Relaxed structures from a DFT study of antisite disorder in YAl (Cmcm); long-range order parameter 0.00, where 1 is ordered and 0 random

They can include metastable forms, forms that only their symmetry keeps from distorting, and reference structures, such as a clean host or a free molecule. Many lattices were held, and may come from another functional. Learned potentials proposed many of the starting structures, and made any amorphous part.

A periodic cell (96 Al and 96 Y atoms), relaxed in PBEsol with the lattice free:
192
Lattice="-12.4196 6.4321 0.2849 -2.6779 -11.1032 -14.7236 -3.1076 -11.0006 14.7784" pbc="T T T"
Al -3.971 -10.336 -13.24
Al -10.512 -7.789 -13.047
Al -7.841 -7.809 -12.255
Al -12.868 -7.048 -12.251
Al -5.246 -7.114 -11.381
Al -9.643 -6.027 -11.29
Al -11.959 -4.636 -11.247
Y -6.36 -10.245 -11.097
Al -3.058 -8.956 -11.133
Y -14.93 -5.611 -10.855
Al -9.476 -8.797 -10.476
Y -14.447 -9.025 -9.355
Y -5.385 -13.306 -9.291
Y -9.37 -3.761 -9.336
Al -8.171 -12.364 -9.128
Y -7.573 -6.864 -9.086
Al -4.076 -10.598 -8.986
Y -11.59 -6.879 -9.037
Y -13.19 -3.289 -8.881
Y -4.142 -7.684 -8.496
Y -10.862 -10.223 -8.079
Al -14.79 -6.261 -7.831
Y -6.893 -10.11 -7.523
Al -7.052 -4.194 -7.222
Y -13.307 -0.101 -7.138
Y -3.909 -15.304 -6.948
Al -6.975 -15.056 -6.793
Al -14.08 -11.025 -6.761
Al -4.615 -12.015 -6.732
Al -13.278 -8.387 -6.688
Al -9.268 -8.072 -6.656
Y -4.117 -4.994 -6.554
Al -12.588 -5.533 -6.517
Al -11.594 -2.757 -6.362
Y -9.269 -12.932 -6.303
Y -14.733 -3.497 -6.123
Y -8.691 -1.662 -6.115
Y -9.696 -5.098 -5.918
Y -6.473 -7.154 -5.72
Al -3.204 -7.455 -5.318
Al -11.003 0.235 -5.067
Al -11.621 -10.892 -5.046
Y -6.208 -13.109 -4.568
Al -5.404 -16.206 -4.55
Y -13.518 -13.36 -4.456
Y -14.993 -6.389 -4.497
Y -5.056 -9.914 -4.382
Al -12.95 -1.456 -4.426
Y -8.66 -10.12 -4.347
Y -11.66 -7.715 -4.348
Y -8.446 -15.746 -4.179
Y -1.569 -5.09 -4.124
Al -12.497 -4.405 -4.108
Y -14.54 -10.034 -3.866
Al -8.78 -7.205 -3.708
Y -7.316 -4.607 -3.73
Al -4.408 -3.929 -3.654
Y -10.172 -2.211 -3.529
Al -9.82 -12.895 -3.305
Y -11.447 -15.596 -3.192
Al -4.45 -6.603 -3.159
Y -6.47 -1.573 -3.249
Al -11.055 2.357 -3.147
Al -10.341 -5.246 -2.68
Y -16.639 -13.845 -2.622
Y -14.648 -2.742 -2.567
Y -4.142 -14.81 -2.094
Y -11.96 -11.226 -1.949
Y -6.638 -8.173 -1.808
Y -6.304 -17.351 -1.717
Y -7.441 -13.79 -1.587
Y -13.369 -5.963 -1.569
Al -11.898 -3.339 -1.414
Y -3.175 -2.448 -1.356
Al -8.425 0.027 -1.442
Y -4.669 -11.526 -1.259
Al -2.535 -5.47 -1.305
Al -7.388 2.535 -1.253
Al -12.891 2.751 -1.349
Y -10.518 -8.123 -1.211
Y -12.107 -0.348 -1.19
Al -9.068 -16.211 -1.107
Al -15.491 -11.277 -1.124
Y -8.391 -10.767 -1.013
Y -13.746 -13.979 -0.941
Al -13.58 -8.908 -0.901
Al -8.373 -5.976 -0.856
Y -8.696 -2.931 -0.801
Al -6.238 -20.126 -0.728
Y -5.542 -4.83 -0.74
Y -3.858 -8.147 -0.354
Al -5.988 -1.744 -0.323
Y -9.995 2.675 -0.27
Y -10.333 -13.74 -0.182
Y -11.776 -17.161 -0.039
Y -11.995 5.424 -0.018
Y -9.051 -19.297 0.295
Al -10.858 -5.309 0.251
Al -15.098 -7.147 0.514
Al -5.322 -13.951 0.584
Al -4.518 -16.586 0.749
Al -14.711 -16.376 0.723
Al -3.907 -0.221 0.716
Al -9.891 -0.134 0.782
Al -5.976 -9.776 0.974
Al -3.194 -4.103 0.99
Al -10.932 -2.59 0.998
Al -1.951 -6.503 1.064
Y -13.668 -3.763 1.109
Y -6.714 0.737 1.121
Al -6.233 -7.139 1.19
Al -6.469 -18.373 1.411
Y -10.802 -10.895 1.397
Y -7.726 -15.692 1.479
Y -16.371 -13.579 1.51
Y -14.059 -10.843 1.555
Y -12.547 2.311 1.657
Y -8.719 -8.521 1.758
Y -7.468 -12.264 1.85
Y -12.456 -7.448 1.861
Y -8.193 -4.833 1.912
Y -12.753 -14.211 2.022
Al -2.234 -1.843 2.095
Y -3.95 -11.715 2.228
Al -8.681 -1.794 2.376
Y -5.316 -2.401 2.527
Al -4.883 -5.41 2.552
Al -15.501 -8.374 2.84
Al -10.401 -16.096 2.867
Y -3.639 -8.257 3.087
Y -12.326 -1.04 3.108
Al -9.961 -13.395 3.172
Al -5.725 -14.233 3.332
Y -9.472 1.248 3.331
Y -11.108 -4.154 3.558
Al -6.423 -9.71 3.736
Y -2.239 -4.859 3.67
Y -4.676 -17.24 3.777
Al -10.051 -6.892 3.769
Al -14.696 -12.743 3.868
Al -12.186 -11.929 3.912
Al -8.897 -10.77 3.865
Al -7.04 -0.284 3.904
Al -11.165 -9.352 4.13
Y -6.995 -6.562 4.278
Al -13.799 -9.808 4.413
Al -14.008 -4.101 4.387
Al -3.661 -13.198 4.678
Y -8.273 -15.28 4.974
Al -4.177 -10.573 4.959
Al -5.347 -3.947 5.171
Y -12.704 -6.821 5.293
Y -8.207 -2.808 5.254
Al -10.546 -0.835 5.401
Y -6.537 -12.187 5.72
Al -5.377 -15.123 5.918
Al -9.635 -5.467 5.94
Y -3.765 -6.262 6.022
Al -13.286 -0.574 6.005
Y -10.117 -12.112 6.117
Y -8.917 -8.632 6.083
Al -13.736 -12.079 6.308
Al -2.524 -9.067 6.291
Al -15.133 -8.685 6.351
Y -11.871 -3.391 6.865
Y -5.557 -8.877 6.984
Y -12.425 -9.454 7.314
Y -6.878 -5.645 7.358
Y -15.066 -5.669 7.496
Al -9.446 -1.553 7.656
Al -5.041 -13.909 8.319
Al -8.942 -3.882 8.432
Y -7.951 -13.203 8.744
Al -5.443 -11.307 8.673
Y -10.328 -6.516 8.712
Al -4.476 -6.806 8.93
Al -3.276 -9.88 9.029
Al -15.101 -8.474 8.995
Y -13.941 -1.192 9.001
Y -8.414 -9.993 9.157
Al -13.055 -7.05 9.529
Al -7.296 -7.281 9.729
Al -13.078 -4.387 9.667
Y -11.499 -9.52 10.683
Al -6.559 -11.719 10.996
Y -5.056 -8.969 11.15
Y -15.779 -6.046 11.092
Al -9.479 -7.427 11.391
Y -12.07 -5.917 12.247
Al -7.035 -7.112 12.326
Y -8.16 -9.976 12.723
Al -5.32 -10.787 13.447

A periodic cell (96 Al and 96 Y atoms), relaxed in PBEsol with the lattice free:
192
Lattice="12.3804 -5.4033 0.0352 -0.0539 -0.073 -17.9688 5.9378 17.9219 0.0971" pbc="T T T"
Al 8.983 -0.353 -17.828
Y 6.476 16.038 -17.799
Y 9.687 13.437 -17.573
Al 4.85 9.189 -17.292
Al 11.465 0.65 -17.135
Y 6.208 0.206 -16.883
Y 12.106 3.714 -16.912
Y 7.611 10.593 -16.887
Y 13.596 -1.551 -16.776
Al 10.642 9.896 -16.754
Al 9.107 5.271 -16.577
Al 11.251 6.935 -16.504
Y 6.117 3.469 -16.353
Y 4.622 12.03 -16.442
Al 14.348 12.711 -16.386
Al 13.878 6.63 -16.291
Y 6.241 6.776 -16.326
Y 10.532 -2.99 -16.214
Y 13.976 9.589 -16.23
Al 0.993 0.709 -16.115
Al 3.673 5.179 -15.989
Y 3.242 -1.478 -15.882
Al 7.242 13.857 -15.942
Y 12.211 14.84 -15.936
Al 16.753 11.842 -15.749
Y 9.34 2.346 -15.615
Al 11.979 11.889 -15.545
Al 13.805 1.268 -15.414
Al 16.872 9.298 -15.38
Y 14.888 4.121 -15.032
Y 8.446 -0.788 -14.828
Y 9.116 8.084 -14.698
Y 3.553 1.675 -14.346
Y 9.094 12.041 -14.284
Al 7.796 4.902 -14.199
Al 12.562 7.58 -14.197
Y 5.88 9.873 -14.209
Al 12.798 -2.945 -14.088
Y 11.455 0.072 -14.018
Al 14.365 14.048 -14.001
Al 12.297 2.894 -13.914
Al 3.901 7.153 -13.926
Al 5.606 -0.836 -13.823
Y 10.661 5.257 -13.787
Y 6.486 16.342 -13.817
Al 5.255 4.717 -13.736
Al 11.454 10.092 -13.696
Al 6.081 13.059 -13.711
Al 10.955 -4.758 -13.562
Al 10.272 14.654 -13.511
Y 15.518 7.228 -13.416
Y 6.888 2.07 -13.292
Y 2.243 4.564 -13.314
Y 14.982 10.835 -13.263
Al 6.502 7.184 -13.18
Al 12.232 12.783 -12.976
Al 10.353 -2.334 -12.942
Al 3.178 -0.987 -12.662
Al 8.054 14.125 -12.037
Y 10.019 2.387 -11.769
Y 13.305 5.086 -11.756
Y 8.32 9.104 -11.742
Y 8.054 -0.639 -11.574
Y 11.279 7.861 -11.577
Y 13.828 1.749 -11.479
Al 4.705 3.226 -11.487
Al 4.354 5.981 -11.481
Y 1.564 1.486 -11.394
Y 4.254 8.997 -11.367
Al 5.003 0.455 -11.346
Al 12.694 10.562 -11.349
Al 17.184 11.95 -11.233
Y 7.342 5.3 -11.079
Y 6.414 11.556 -11.088
Y 14.651 13.717 -11.093
Y 10.045 11.962 -10.984
Y 4.944 14.328 -10.963
Al 14.183 8.292 -10.754
Al 7.175 16.34 -10.845
Y 11.68 -0.872 -10.488
Al 10.427 5.164 -10.491
Y 11.222 15.132 -10.535
Al 2.537 4.334 -10.244
Al 7.198 2.359 -10.148
Al 15.059 10.748 -10.098
Al 15.749 6.233 -9.842
Al 11.345 -3.759 -9.663
Al 6.534 7.986 -9.621
Al 12.733 12.296 -9.432
Al 3.102 -0.624 -9.345
Al 9.375 0.627 -9.216
Al 3.872 1.882 -9.24
Al 9.26 7.278 -9.142
Al 9.058 -1.996 -9.032
Al 14.441 3.646 -9.01
Y 12.756 6.253 -8.853
Y 7.92 14.237 -8.867
Y 11.57 9.469 -8.728
Y 11.415 2.796 -8.569
Y 6.317 -0.047 -8.497
Al 13.638 0.602 -8.484
Al 8.617 4.531 -8.545
Y 4.022 6.668 -8.537
Y 8.131 10.377 -8.372
Al 5.576 12.503 -8.404
Al 15.313 12.614 -8.267
Y 5.764 16.966 -8.264
Al 10.487 12.85 -8.125
Y 1.283 2.803 -8.014
Y 15.354 8.717 -7.789
Y 5.597 3.614 -7.666
Y 4.729 9.633 -7.721
Al 10.319 15.703 -7.593
Al 11.505 -0.134 -7.404
Al 8.426 2.182 -7.395
Y 13.096 14.319 -7.31
Al 13.34 11.149 -7.15
Y 7.03 6.781 -6.888
Y 10.814 -3.207 -6.721
Al 9.686 8.278 -6.554
Y 3.526 0.673 -6.357
Y 10.577 5.352 -6.273
Al 7.517 12.582 -6.27
Y 8.88 -0.557 -6.204
Al 5.557 14.545 -6.241
Y 14.217 5.764 -6.098
Al 4.85 11.93 -5.96
Y 13.673 2.323 -5.897
Al 7.843 4.155 -5.65
Y 10.213 11.067 -5.747
Al 5.865 -1.339 -5.61
Al 6.603 1.487 -5.572
Y 2.881 4.888 -5.636
Al 10.776 13.988 -5.615
Al 0.361 0.093 -5.539
Al 4.505 7.6 -5.369
Y 12.801 8.847 -5.443
Y 15.738 11.567 -5.423
Y 8.166 15.582 -5.316
Al 12.012 -0.778 -4.852
Al 1.317 2.427 -4.938
Y 7.172 9.707 -4.868
Y 10.253 2.001 -4.809
Al 12.81 12.196 -4.832
Al 15.783 8.383 -4.583
Y 8.139 -2.865 -4.361
Al 5.553 5.179 -4.148
Al 7.76 6.542 -4.006
Al 8.951 13.027 -3.963
Y 3.718 10.179 -3.768
Al 4.202 -1.061 -3.559
Y 4.424 2.37 -3.566
Al 9.567 4.603 -3.513
Y 10.346 7.647 -3.524
Y 6.16 12.821 -3.487
Al 7.496 2.808 -3.378
Y 11.143 -3.532 -3.21
Y 12.51 4.384 -3.237
Al 3.005 6.958 -3.22
Al 13.953 7.012 -3.195
Y 5.358 15.858 -3.176
Al 11.657 10.499 -3.143
Al 9.879 -0.564 -2.959
Al 14.367 10.024 -2.798
Al 14.358 12.665 -2.82
Y 6.877 -0.106 -2.724
Y 1.711 0.219 -2.747
Y 11.372 14.058 -2.69
Y 12.45 1.093 -2.301
Y 1.594 3.768 -2.314
Al 8.343 15.002 -2.188
Y 5.771 7.974 -2.143
Y 8.997 10.963 -1.847
Y 7.697 5.099 -1.274
Al 5.526 10.927 -1.286
Y 9.601 2.413 -1.167
Al 6.342 2.388 -1.097
Y 4.427 4.905 -1.122
Y 16.101 8.31 -1.063
Al 10.798 5.698 -1.045
Y 12.466 8.285 -0.995
Y 8.311 -2.945 -0.949
Al 4.465 -1.534 -0.839
Al 11.229 -1.473 -0.822
Y 14.744 5.227 -0.717
Y 16.039 11.867 -0.698
Al 6.867 13.165 -0.576
Al 12.508 -3.883 -0.507
Y 12.529 11.699 -0.521
Y 8.907 7.985 -0.342
Y 3.49 1.507 -0.178
Y 2.658 7.383 -0.169

A periodic cell (96 Al and 96 Y atoms), relaxed in PBEsol with the lattice free:
192
Lattice="0.5352 11.2362 -13.5619 0.0511 -11.587 -13.8753 -14.6959 -0.3906 0.4093" pbc="T T T"
Al -1.089 0.177 -26.584
Al -5.703 0.037 -26.251
Y -12.523 -0.413 -25.567
Y -8.863 0.352 -25.267
Al -3.261 0.832 -25.227
Al -4.654 -1.07 -23.988
Y -0.506 1.3 -23.695
Y -6.125 1.458 -23.555
Y -1.787 -2 -23.319
Al -4.552 -3.491 -23.167
Y -9.898 -2.245 -23.073
Al -11.105 0.685 -22.949
Al -7.112 -1.263 -22.744
Al -3.225 0.79 -22.422
Y -13.167 -1.484 -22.313
Y -7.383 -4.299 -22.073
Al -4.628 2.896 -21.487
Al -1.573 3.149 -21.193
Y -4.73 -1.267 -20.838
Al 0.14 -2.729 -20.662
Al -13.223 1.184 -20.696
Al -10.729 2.228 -20.75
Y -2.659 -3.91 -20.6
Al -10.811 -0.717 -20.585
Y -1.106 0.038 -20.467
Al -12.888 3.943 -20.524
Al -10.318 4.855 -20.489
Y -11.366 -3.842 -20.237
Y -7.536 2.06 -20.085
Y -8.035 -1.502 -19.852
Al -5.626 -4.134 -19.645
Y -5.416 4.821 -19.479
Al -14.278 -5.66 -19.321
Al -12.915 -1.415 -19.16
Al -3.984 -6.358 -19.091
Al -2.084 5.004 -19.092
Al -8.285 -4.558 -18.873
Y -3.356 2.176 -18.879
Al -0.044 2.514 -18.563
Al -10.01 0.832 -18.527
Al -8.132 4.641 -18.469
Al -1.265 -2.547 -18.443
Al -5.639 0.141 -18.401
Al -11.887 -6.355 -18.287
Al -14.112 4.871 -18.273
Al -1.709 -5.4 -18.131
Al -3.038 -0.715 -18.086
Y -11.479 3.434 -17.813
Al -0.033 -0.232 -17.664
Y -9.088 -7.655 -17.49
Y -10.326 -2.023 -17.427
Al -12.414 0.598 -17.41
Al -6.146 -5.62 -17.323
Y -6.279 7.299 -17.29
Al -6.12 -8.486 -17.221
Y -6.549 -2.51 -17.207
Y -3.731 -3.64 -17.108
Al -7.936 0.069 -17.136
Al -5.809 2.447 -17.15
Al -3.921 4.654 -17.072
Y -13.28 -3.785 -17.047
Al -8.625 2.607 -16.864
Al -12.142 -8.825 -16.842
Al -9.755 5.779 -16.835
Al -1.891 1.297 -16.379
Y -3.55 -7.277 -16.154
Y -14.279 -6.933 -16.209
Y -0.948 4.524 -16.17
Y -8.507 -4.567 -15.652
Y -12.564 6.345 -15.728
Y -3.367 7.093 -15.572
Y -1.163 -1.753 -15.517
Y -4.422 -0.396 -15.487
Al -12.807 -1.277 -15.439
Y -6.826 4.627 -15.413
Al -6.981 -7.1 -15.251
Y -11.319 -6.209 -15.171
Y -10.338 0.723 -15.224
Y -7.957 -9.932 -15.063
Al -8.35 -1.598 -14.963
Y -13.857 1.377 -14.758
Y -4.157 -10.337 -14.745
Al -0.514 7.293 -14.73
Y -5.834 9.714 -14.716
Y -14.518 -9.768 -14.621
Y -1.854 -4.954 -14.481
Y -7.031 1.339 -14.496
Y -3.711 3.112 -14.543
Y -8.832 7.471 -14.539
Y -10.107 4.049 -14.417
Y -5.476 -4.578 -14.274
Al -13.636 -4.543 -14.069
Y -10.954 -2.992 -14.103
Y -11.356 -9.202 -13.882
Al -5.895 6.964 -13.913
Al -8.679 10.337 -13.912
Al -1.748 0.59 -13.489
Al -2.01 5.485 -13.343
Al -13.829 -7.124 -13.154
Al -12.921 8.271 -13.219
Al -0.992 3.1 -13.09
Y -5.549 -8.019 -12.85
Y -8.791 -7.272 -12.905
Al -11.907 -0.381 -12.885
Y -13.509 4.774 -12.878
Y -1.959 -7.981 -12.788
Al -11.079 6.419 -12.802
Y -6.383 -1.482 -12.741
Al -4.374 0.7 -12.703
Al -11.672 2.146 -12.71
Y -3.17 9.269 -12.713
Y -3.056 -2.166 -12.632
Al -9.305 -0.805 -12.54
Al -5.841 3.36 -12.454
Al -7.759 5.309 -12.544
Y -14.234 -1.976 -12.425
Al -10.329 9.07 -12.227
Y -8.379 -3.979 -12.079
Al -0.043 9.559 -11.856
Y -11.637 -5.467 -11.801
Y -8.726 2.127 -11.761
Y -4.447 5.956 -11.602
Al -1.064 7.205 -11.576
Y -3.675 -5.25 -11.527
Y -0.304 -4.65 -11.511
Y -6.973 8.787 -11.505
Al -11.294 -2.459 -11.114
Y -13.994 1.118 -10.872
Al -9.227 6.827 -10.913
Al -6.105 1.278 -10.816
Y -3.127 2.601 -10.767
Y -11.088 4.119 -10.694
Al -1.653 -0.239 -10.632
Al -5.73 -3.365 -10.52
Y -0.326 4.586 -10.473
Al -3.912 -8.048 -10.248
Y -12.64 7.139 -10.248
Y -13.256 -8.098 -10.12
Al -1.513 -6.914 -9.918
Y -6.689 -6.302 -9.94
Y -10.983 0.336 -9.937
Al -2.174 -2.854 -9.829
Y -8.1 -1.254 -9.787
Y -6.926 4.251 -9.738
Y -9.869 -7.831 -9.629
Y -4.423 -0.812 -9.45
Al -2.525 6.355 -9.404
Y -13.884 -2.331 -9.079
Y -9.976 -4.25 -9.04
Al -12.798 -5.356 -8.81
Al -10.194 6.053 -8.619
Al -0.116 6.933 -8.543
Y -3.81 -5.263 -8.273
Y -9.475 2.784 -8.07
Al -4.357 2.962 -8.008
Al -4.713 5.679 -7.988
Y -0.773 -4.738 -7.868
Y -6.619 1.168 -7.881
Al -11.343 -1.901 -7.691
Y -1.896 0.879 -7.692
Y -6.641 -3.437 -7.607
Y -12.569 4.488 -7.611
Al -8.327 -6.142 -7.502
Y -13.024 0.736 -7.313
Al -2.761 -2.3 -7.176
Y -1.722 4.397 -7.192
Y -9.299 -0.212 -6.552
Al 0.01 -1.4 -6.517
Y -6.765 4.317 -6.237
Al -9.801 5.14 -6.245
Y -12.713 -4.186 -5.798
Y -9.481 -3.695 -5.755
Y -5.314 -1.204 -5.592
Al -11.233 2.622 -5.607
Al -4.227 -4.039 -5.458
Al -13.837 3.24 -5.251
Y -4.088 1.969 -5.16
Al -2.219 -0.533 -4.969
Al -11.674 -1.032 -4.95
Al -7.554 1.553 -4.943
Y -1.442 -3.417 -4.461
Al -1.526 3.4 -4.376
Y -14.255 0.597 -4.044
Al -10.403 1.062 -3.676
Al -13.66 -2.267 -3.516
Y -8.639 -1.142 -3.463
Al -11.091 -2.967 -3.287
Al -5.931 0.436 -3.192
Al -2.158 1.377 -2.89
Al -3.752 -1.084 -2.839
Y -0.9 -1.019 -1.638
Y -11.988 -0.726 -1.466
